Relaxed structures: AlSb/Zn0.5Cd0.1875Mg0.3125Te on AlSb(110)

Each layer is strained to the substrate's lattice, and an alloy is one quasirandom cell.

Bulk Zn0.5Cd0.1875Mg0.3125Te, strained in its (110) plane (3 Cd, 5 Mg, 16 Te and 8 Zn atoms), relaxed in r2SCAN+rVV10:
32
Lattice="8.7186 0 0 0 12.33 0 0 0 9.0312" pbc="T T T"
Te 2.104 4.494 1.133
Te 6.543 10.991 1.131
Zn 0.043 0.073 1.162
Zn 4.325 0.076 1.177
Te 6.605 4.627 1.24
Zn 0.041 6.11 1.172
Mg 4.309 6.156 1.156
Te 2.183 10.865 1.217
Te 4.363 1.613 3.302
Zn 6.575 3.052 3.345
Te 0.116 7.664 3.299
Zn 2.149 9.32 3.343
Te 0.005 1.525 3.381
Zn 2.153 3.048 3.359
Te 4.253 7.762 3.388
Cd 6.58 9.309 3.358
Te 6.545 4.536 5.52
Te 2.098 10.769 5.546
Zn 0.039 0.063 5.602
Mg 4.307 0.091 5.617
Mg 0.051 6.14 5.62
Mg 4.311 6.127 5.608
Te 6.606 10.912 5.649
Te 2.176 4.397 5.653
Te 0.1 1.415 7.898
Zn 2.147 3.039 7.943
Cd 6.574 3.081 7.927
Te 4.315 7.666 7.891
Mg 2.133 9.336 7.927
Cd 6.577 9.301 7.937
Te 4.262 1.502 7.999
Te 0.037 7.558 8.001

A superlattice of the two layers (32 Al, 6 Cd, 10 Mg, 32 Sb, 32 Te and 16 Zn atoms), relaxed in r2SCAN:
128
Lattice="8.7186 0 0 0 12.33 0 0 0 35.4997" pbc="T T T"
Sb 2.17 4.634 1.06
Sb 2.179 10.848 1.125
Al 0.033 0.055 1.154
Al 4.323 0.057 1.199
Sb 6.536 4.727 1.173
Al 0.021 6.184 1.177
Al 4.328 6.183 1.165
Sb 6.537 10.937 1.195
Sb 0.003 1.663 3.283
Sb 4.354 1.665 3.316
Al 2.177 3.2 3.303
Al 6.538 3.193 3.332
Sb 0.009 7.817 3.286
Sb 4.346 7.812 3.279
Al 6.536 9.348 3.316
Al 2.178 9.369 3.32
Al 4.361 0.1 5.482
Al 8.715 0.101 5.459
Sb 2.178 4.739 5.483
Sb 6.539 4.733 5.507
Al 4.36 6.275 5.468
Al 8.717 6.276 5.474
Sb 2.178 10.895 5.502
Sb 6.538 10.883 5.496
Sb -0.001 1.643 7.643
Sb 4.359 7.815 7.649
Sb 4.36 1.646 7.658
Al 2.179 3.185 7.658
Al 6.54 3.186 7.679
Sb 0.001 7.812 7.66
Al 2.179 9.355 7.678
Al 6.541 9.353 7.675
Al 0.003 0.11 9.832
Al 4.359 0.108 9.839
Sb 2.181 4.723 9.843
Al 0.003 6.265 9.836
Al 4.359 6.265 9.821
Sb 6.541 10.9 9.845
Sb 6.54 4.727 9.856
Sb 2.18 10.895 9.857
Sb 4.361 1.647 12.017
Sb 0.004 1.655 12.01
Al 2.185 3.193 12.035
Al 6.539 3.191 12.041
Sb 0.002 7.803 12.016
Sb 4.362 7.801 11.998
Al 2.183 9.343 12.031
Al 6.54 9.343 12.01
Al 0.005 0.105 14.18
Al 4.363 0.102 14.192
Sb 2.185 4.74 14.222
Sb 6.539 4.731 14.227
Al 0.001 6.276 14.206
Al 4.364 6.29 14.196
Sb 2.179 10.894 14.207
Sb 6.548 10.896 14.177
Al 2.173 3.108 16.336
Al 6.556 3.103 16.345
Al 2.182 9.295 16.34
Al 6.547 9.3 16.304
Sb 0.011 1.581 16.389
Sb 4.358 1.607 16.383
Sb 0.004 7.765 16.411
Sb 4.367 7.802 16.371
Zn 0.026 0.043 18.489
Zn 4.334 0.044 18.453
Zn 0.028 6.161 18.464
Te 6.54 10.862 18.468
Te 2.107 4.498 18.621
Te 6.63 4.529 18.605
Mg 4.354 6.126 18.559
Te 2.18 10.781 18.577
Te 4.361 1.479 20.687
Zn 6.572 2.922 20.73
Te 0.106 7.555 20.722
Zn 2.141 9.209 20.72
Cd 6.578 9.208 20.74
Te 0.003 1.395 20.795
Zn 2.152 2.921 20.787
Te 4.253 7.661 20.837
Te 6.537 4.431 22.891
Te 2.099 10.664 22.931
Mg 0.044 6.021 23.029
Mg 4.31 6.018 23.044
Te 6.603 10.812 23.034
Zn 0.04 12.29 23.028
Mg 4.304 12.311 23.015
Te 2.175 4.291 23.066
Te 0.094 1.312 25.318
Cd 6.566 2.981 25.307
Te 4.32 7.549 25.323
Mg 2.145 9.215 25.306
Cd 6.579 9.194 25.32
Te 4.261 1.39 25.396
Zn 2.148 2.929 25.353
Te 0.041 7.452 25.395
Te 2.11 4.394 27.57
Zn 0.04 6.008 27.605
Mg 4.317 6.052 27.624
Te 2.178 10.742 27.63
Te 6.536 10.87 27.562
Zn 0.035 12.282 27.604
Zn 4.32 12.287 27.602
Te 6.605 4.518 27.662
Te 4.358 1.491 29.735
Te 0.111 7.558 29.739
Te 0.004 1.408 29.823
Zn 2.152 2.937 29.789
Zn 6.569 2.931 29.761
Zn 2.147 9.212 29.77
Cd 6.573 9.205 29.805
Te 4.249 7.649 29.866
Te 6.538 4.413 31.933
Mg 0.04 5.999 32.032
Te 2.105 10.668 31.973
Te 2.177 4.286 32.079
Mg 4.317 5.997 32.075
Te 6.599 10.8 32.106
Zn 0.031 12.282 32.057
Mg 4.312 12.312 32.06
Te 0.089 1.395 34.327
Te 4.267 1.452 34.431
Cd 6.562 3.113 34.444
Te 0.013 7.518 34.37
Te 4.341 7.546 34.381
Mg 2.162 9.253 34.364
Zn 2.156 3.063 34.465
Cd 6.552 9.311 34.494
